Relaxed structures from a DFT study of one Xe atom in amorphous Si4O5N2

They can include metastable forms, forms that only their symmetry keeps from distorting, and reference structures, such as a clean host or a free molecule. Many lattices were held, and may come from another functional. Learned potentials proposed many of the starting structures, and made any amorphous part.

A cell of the film with one added Xe (20 N, 50 O, 40 Si and 1 Xe atoms), relaxed in r2SCAN+rVV10:
111
Lattice="11.4349 -0.0912 0.0639 -0.0918 11.4043 0.1485 0.0654 0.1486 11.1513" pbc="T T T"
O 7.461 5.472 0.31
Si 1.462 10.517 0.344
Si 4.672 2.617 0.387
Si 1.983 7.77 0.397
O 6.228 3.08 0.602
O 0.454 7.329 0.612
Si 7.675 2.357 0.751
N 3.496 3.802 0.911
O 9.17 7.452 0.873
N 2.973 6.512 1.005
N 2.437 9.318 1.048
N 7.201 0.737 1.116
O 11.014 2.28 1.077
O 7.693 9.543 1.237
N 9.739 11.231 1.173
O 0.985 0.103 1.33
N 4.318 1.181 1.279
O 10.23 5.164 1.294
N 5.631 7.295 1.32
Si 10.548 6.768 1.395
Si 5.694 0.281 1.807
Si 11.049 0.797 1.765
Si 6.476 8.703 1.913
Si 8.208 10.953 1.856
O 8.482 3.077 1.965
N 5.279 9.971 1.95
Si 4.191 6.818 2.183
Si 3.619 9.634 2.307
Si 9.27 4.412 2.378
Si 3.281 4.056 2.643
Si 3.372 1.213 2.746
O 8.121 5.454 2.878
O 1.708 4.371 3.021
O 10.851 7.142 2.972
O 3.704 8.143 2.999
O 1.824 1.565 3.061
N 4.322 5.376 3.149
O 7.293 8.113 3.227
O 3.192 10.97 3.17
O 5.762 0.728 3.41
O 10.82 0.938 3.361
O 3.869 2.703 3.356
O 10.37 4.043 3.511
O 8.003 11.041 3.531
Si 7.76 6.697 3.846
Si 0.437 4.248 4.045
Si 0.69 1.43 4.184
Si 7.06 0.492 4.383
Si 5.214 5.236 4.624
Si 10.782 6.894 4.554
O 7.753 1.947 4.741
O 6.449 6.289 4.731
O 0.586 2.873 4.914
O 5.903 3.792 4.912
N 9.11 6.686 4.919
N 0.353 5.63 5.055
O 1.017 0.278 5.235
O -0.027 8.2 5.375
Si 7.168 3.139 5.684
O 4.195 5.564 5.84
Xe 3.821 9.121 5.784
N 6.303 11.328 6.049
O 8.224 4.316 6.084
Si 8.722 5.831 6.334
Si 0.449 5.604 6.75
Si 0.68 11.204 6.887
Si 0.366 8.401 6.952
O 6.685 2.419 7.064
O 1.258 9.715 7.095
Si 5.84 1.031 7.199
O 10.244 5.758 7.172
O 8.274 9.982 7.273
Si 6.695 10.203 7.348
O 10.546 11.096 7.329
Si 4.448 5.591 7.44
O 4.316 1.53 7.547
N 8.21 6.893 7.524
N 1.097 6.969 7.542
O 0.984 4.336 7.555
O 6.133 8.713 7.681
O 1.528 0.742 7.753
O 5.942 5.992 7.825
O 4.058 4.127 7.97
N 10.414 8.483 7.974
O 3.622 6.797 8.102
Si 9.636 9.99 8.087
Si 6.772 7.321 8.281
Si 9.699 6.973 8.373
O 6.175 11.306 8.467
Si 3.83 2.672 8.621
Si 2.208 6.85 8.854
N 2.206 2.658 9.232
Si 1.272 4.067 9.163
Si 1.402 1.16 9.301
O 9.327 10.397 9.642
N 2.154 5.388 9.818
N 9.825 6.316 9.826
O 4.733 2.503 9.944
O 11.261 3.725 9.914
O 2.209 8.068 9.914
N 11.194 1.062 9.963
N 7.069 7.452 9.965
O 2.325 0.144 10.185
O 4.886 5.681 10.526
O 8.885 2.541 10.694
Si 10.529 2.507 10.676
Si 10.377 10.986 10.718
Si 8.556 6.739 10.757
O 0.188 10.026 10.788
Si 3.357 5.358 11.086
Si 6.175 6.501 11.1

A cell of the film with one added Xe (20 N, 50 O, 40 Si and 1 Xe atoms), relaxed in r2SCAN+rVV10:
111
Lattice="11.4349 -0.0912 0.0639 -0.0918 11.4043 0.1485 0.0654 0.1486 11.1513" pbc="T T T"
O 7.398 5.489 0.31
Si 4.636 2.601 0.388
Si 1.942 7.746 0.426
Si 1.458 10.484 0.468
O 6.2 3.052 0.592
O 0.412 7.287 0.614
Si 7.645 2.334 0.784
N 3.469 3.79 0.919
O 9.138 7.432 0.869
N 2.932 6.5 1.044
N 7.163 0.711 1.119
N 2.424 9.262 1.134
O 10.987 2.198 1.239
O 7.639 9.525 1.219
N 9.712 11.169 1.228
N 4.279 1.169 1.291
O 10.171 5.122 1.301
N 5.571 7.299 1.335
Si 10.505 6.725 1.394
O 0.829 11.366 1.649
Si 5.652 0.266 1.806
Si 11.01 0.699 1.9
Si 6.432 8.694 1.921
Si 8.16 10.921 1.863
O 8.412 3.057 2.018
N 5.242 9.96 1.983
Si 4.141 6.825 2.227
Si 9.219 4.389 2.406
Si 3.6 9.607 2.4
Si 3.237 4.045 2.648
Si 3.362 1.2 2.781
O 8.075 5.445 2.885
O 1.658 4.359 3.009
O 10.815 7.083 2.972
O 1.804 1.548 3.065
O 3.717 8.133 3.132
N 4.258 5.374 3.158
O 7.274 8.115 3.219
O 3.19 10.954 3.253
O 5.707 0.738 3.403
O 3.832 2.701 3.371
O 10.832 0.821 3.51
O 10.321 4.014 3.534
O 7.945 11.034 3.538
Si 7.713 6.694 3.842
Si 0.399 4.224 4.045
Si 0.733 1.401 4.251
Si 6.998 0.492 4.376
Si 5.141 5.264 4.626
Si 10.739 6.854 4.556
O 7.657 1.965 4.728
O 6.383 6.31 4.707
O 0.592 2.866 4.923
O 5.787 3.802 4.88
N 9.061 6.69 4.916
N 0.3 5.588 5.074
O 1.22 0.357 5.354
O 11.383 8.065 5.421
Si 7.047 3.161 5.652
O 4.141 5.614 5.849
O 8.04 4.398 6.041
N 6.237 11.298 6.031
Si 8.647 5.86 6.332
Si 0.387 5.551 6.772
Si 0.401 8.342 6.916
O 1.442 9.565 6.939
Si 0.841 11.068 6.913
O 6.538 2.433 7.017
Si 5.763 1.01 7.178
O 10.175 5.731 7.166
O 10.681 10.89 7.22
O 8.276 10.008 7.319
Si 6.683 10.202 7.333
Si 4.408 5.609 7.446
Xe 9.696 2.264 7.471
N 1.073 6.9 7.546
N 8.178 6.936 7.528
O 4.24 1.497 7.551
O 0.89 4.299 7.623
O 6.073 8.717 7.601
O 5.909 5.999 7.823
O 1.577 0.449 7.969
O 4.018 4.128 7.951
N 10.455 8.432 7.971
O 3.596 6.825 8.113
Si 9.683 9.941 8.069
Si 6.723 7.345 8.268
Si 9.678 6.953 8.371
O 6.148 11.309 8.449
Si 3.792 2.67 8.607
Si 2.182 6.83 8.868
N 2.167 2.619 9.2
Si 1.242 4.039 9.217
Si 1.43 1.104 9.424
O 9.413 10.396 9.622
N 2.143 5.367 9.83
N 9.764 6.283 9.823
O 4.687 2.507 9.939
O 2.173 8.043 9.941
N 7.013 7.474 9.959
N 11.236 1.038 10.103
O 11.303 3.702 10.101
O 2.361 0.2 10.414
O 4.84 5.695 10.529
O 8.909 2.511 10.783
Si 10.555 2.469 10.823
Si 8.503 6.737 10.752
O 0.223 10.001 10.834
Si 10.401 10.952 10.774
Si 3.327 5.356 11.112
Si 6.119 6.525 11.102

A cell of the film with one added Xe (20 N, 50 O, 40 Si and 1 Xe atoms), relaxed in r2SCAN+rVV10:
111
Lattice="11.4349 -0.0912 0.0639 -0.0918 11.4043 0.1485 0.0654 0.1486 11.1513" pbc="T T T"
O 7.438 5.531 0.276
Si 4.649 2.618 0.396
Si 1.948 7.764 0.429
Si 1.409 10.51 0.545
O 6.209 3.091 0.581
O 0.423 7.31 0.608
Si 7.653 2.36 0.738
N 3.49 3.816 0.914
O 9.143 7.481 0.861
N 2.959 6.523 1.029
N 7.15 0.737 1.064
O 11.014 2.192 1.161
N 2.393 9.279 1.18
O 7.617 9.547 1.176
N 9.691 11.223 1.157
N 4.286 1.197 1.311
O 10.168 5.156 1.255
N 5.598 7.326 1.327
Si 10.506 6.757 1.366
Si 5.664 0.303 1.821
Si 8.152 10.949 1.79
O 0.741 11.287 1.769
Si 10.969 0.727 1.896
Si 6.442 8.72 1.934
O 8.438 3.077 1.969
N 5.257 9.991 2.064
Si 4.17 6.842 2.219
Si 9.23 4.418 2.365
Si 3.602 9.631 2.435
Si 3.262 4.074 2.645
Si 3.348 1.235 2.782
O 8.092 5.465 2.877
O 10.823 7.108 2.94
O 1.784 1.586 3.034
O 1.683 4.396 2.986
O 3.731 8.14 3.135
N 4.304 5.387 3.154
O 7.314 8.142 3.211
O 3.192 10.994 3.274
O 5.783 0.836 3.386
O 3.827 2.727 3.39
O 10.805 0.899 3.509
O 10.347 4.051 3.481
O 7.992 11.068 3.467
Si 7.751 6.721 3.838
Si 0.414 4.265 4.01
Si 0.725 1.456 4.241
Si 7.088 0.552 4.321
Si 10.774 6.889 4.521
Si 5.21 5.264 4.617
O 7.806 1.994 4.692
O 6.427 6.34 4.713
O 0.585 2.921 4.908
O 5.937 3.831 4.858
N 9.105 6.72 4.902
N 0.331 5.626 5.035
O 0.002 8.192 5.303
O 1.265 0.473 5.384
Si 7.214 3.195 5.619
O 4.198 5.572 5.845
N 6.329 11.352 5.961
O 8.247 4.376 6.056
Si 8.745 5.886 6.33
Si 0.452 5.587 6.729
O 1.491 9.624 6.835
Si 0.482 8.382 6.852
Si 0.936 11.141 6.935
O 6.739 2.484 6.998
Si 5.952 1.075 7.141
O 8.459 10.049 7.121
O 10.261 5.791 7.163
Si 6.875 10.269 7.216
O 10.783 11.082 7.316
Si 4.475 5.625 7.442
O 4.423 1.521 7.549
N 1.155 6.937 7.487
N 8.265 6.968 7.517
O 6.249 8.793 7.504
O 0.924 4.318 7.571
O 5.972 6.073 7.765
N 10.556 8.507 7.923
O 4.125 4.142 7.977
Si 9.783 10.019 8.016
O 1.763 0.343 8.055
O 3.65 6.831 8.118
Si 6.804 7.402 8.223
Si 9.766 7.034 8.351
O 6.509 11.422 8.359
Si 3.865 2.67 8.59
Si 2.216 6.838 8.848
N 2.208 2.624 9.118
Si 1.278 4.044 9.162
Si 1.453 1.127 9.429
O 9.408 10.392 9.571
N 2.177 5.366 9.799
N 9.837 6.392 9.816
N 7.051 7.503 9.922
O 2.133 8.03 9.935
Xe 4.585 9.913 9.923
N 11.208 1.069 9.978
O 4.695 2.481 9.957
O 11.322 3.709 10.023
O 4.87 5.724 10.518
O 2.284 0.351 10.595
O 8.909 2.544 10.725
Si 10.556 2.484 10.747
Si 8.537 6.793 10.721
Si 10.392 10.991 10.709
O 0.223 10.055 10.817
Si 3.355 5.376 11.094
Si 6.152 6.563 11.077

A cell of the film (20 N, 50 O and 40 Si atoms), relaxed in r2SCAN+rVV10:
110
Lattice="11.4349 -0.0912 0.0639 -0.0918 11.4043 0.1485 0.0654 0.1486 11.1513" pbc="T T T"
O 7.43 5.521 0.279
Si 4.659 2.616 0.382
Si 1.979 7.771 0.418
Si 1.476 10.513 0.419
O 6.221 3.075 0.581
O 0.444 7.327 0.598
Si 7.668 2.352 0.742
N 3.496 3.81 0.912
O 9.158 7.468 0.861
N 2.96 6.517 1.045
N 7.189 0.731 1.097
O 11.009 2.243 1.12
N 2.445 9.301 1.113
O 7.668 9.54 1.22
N 9.732 11.21 1.176
N 4.304 1.186 1.288
O 10.203 5.158 1.256
N 5.601 7.321 1.321
O 0.952 0.034 1.428
Si 10.532 6.76 1.367
Si 5.685 0.29 1.804
Si 11.029 0.761 1.815
Si 8.191 10.945 1.839
Si 6.46 8.711 1.923
O 8.463 3.076 1.96
N 5.272 9.982 1.987
Si 4.181 6.836 2.224
Si 9.259 4.414 2.358
Si 3.623 9.632 2.387
Si 3.281 4.062 2.646
Si 3.379 1.22 2.772
O 8.11 5.457 2.855
O 10.836 7.107 2.949
O 1.824 1.58 3.048
O 1.706 4.38 3.013
O 3.739 8.151 3.113
N 4.326 5.376 3.156
O 7.289 8.112 3.224
O 3.212 10.977 3.247
O 5.763 0.774 3.394
O 10.827 0.904 3.417
O 3.867 2.714 3.371
O 10.367 4.05 3.484
O 7.984 11.042 3.515
Si 7.755 6.692 3.835
Si 0.431 4.251 4.03
Si 0.714 1.438 4.199
Si 7.047 0.497 4.368
Si 10.773 6.871 4.532
Si 5.212 5.233 4.631
O 6.454 6.28 4.729
O 7.752 1.94 4.751
O 0.582 2.887 4.907
O 5.895 3.788 4.934
N 9.103 6.671 4.905
N 0.339 5.617 5.053
O 1.135 0.352 5.283
O -0.024 8.181 5.329
Si 7.164 3.131 5.696
O 4.189 5.587 5.835
N 6.255 11.303 6.011
O 8.211 4.315 6.104
Si 8.708 5.837 6.33
Si 0.433 5.593 6.75
Si 0.411 8.385 6.891
O 1.394 9.649 6.931
Si 0.788 11.149 6.884
O 6.685 2.387 7.065
Si 5.816 1.011 7.179
O 10.23 5.767 7.166
O 8.276 10.01 7.286
Si 6.681 10.188 7.3
O 10.636 11.053 7.28
Si 4.44 5.611 7.434
O 4.304 1.541 7.528
N 8.207 6.928 7.503
N 1.102 6.953 7.531
O 6.086 8.695 7.55
O 0.941 4.324 7.572
O 5.942 5.99 7.816
O 1.612 0.559 7.87
N 10.458 8.495 7.921
O 4.047 4.143 7.961
O 3.622 6.83 8.084
Si 9.673 9.998 8.051
Si 6.751 7.343 8.24
Si 9.705 7.006 8.343
O 6.144 11.273 8.433
Si 3.822 2.683 8.604
Si 2.213 6.858 8.852
N 2.193 2.65 9.195
Si 1.263 4.066 9.173
Si 1.432 1.137 9.356
O 9.385 10.392 9.616
N 2.156 5.392 9.816
N 9.807 6.368 9.808
O 4.71 2.505 9.937
N 7.032 7.502 9.931
O 2.225 8.064 9.933
N 11.216 1.059 9.988
O 11.276 3.725 9.972
O 2.357 0.205 10.328
O 4.859 5.72 10.518
O 8.898 2.53 10.704
Si 10.543 2.493 10.712
Si 8.529 6.785 10.731
Si 10.403 10.976 10.723
O 0.229 10.032 10.8
Si 3.347 5.375 11.101
Si 6.144 6.552 11.08
